Relaxed crystal structures

Zn2Te3O8 (C2/c), relaxed in HSEsol:
{"group": "C2/c", "cell": {"a": 12.588, "b": 5.155, "c": 11.682, "beta": 99.56}, "sites": [["Te", "4e", 0.5, 0.6349, 0.25], ["Te", "8f", 0.3634, 0.2966, 0.4473], ["Zn", "8f", 0.2729, 0.2806, 0.1575], ["O", "8f", 0.4186, 0.4126, 0.1443], ["O", "8f", 0.3866, 0.6012, 0.3582], ["O", "8f", 0.3039, 0.1115, 0.3141], ["O", "8f", 0.2356, 0.4808, 0.4631]]}
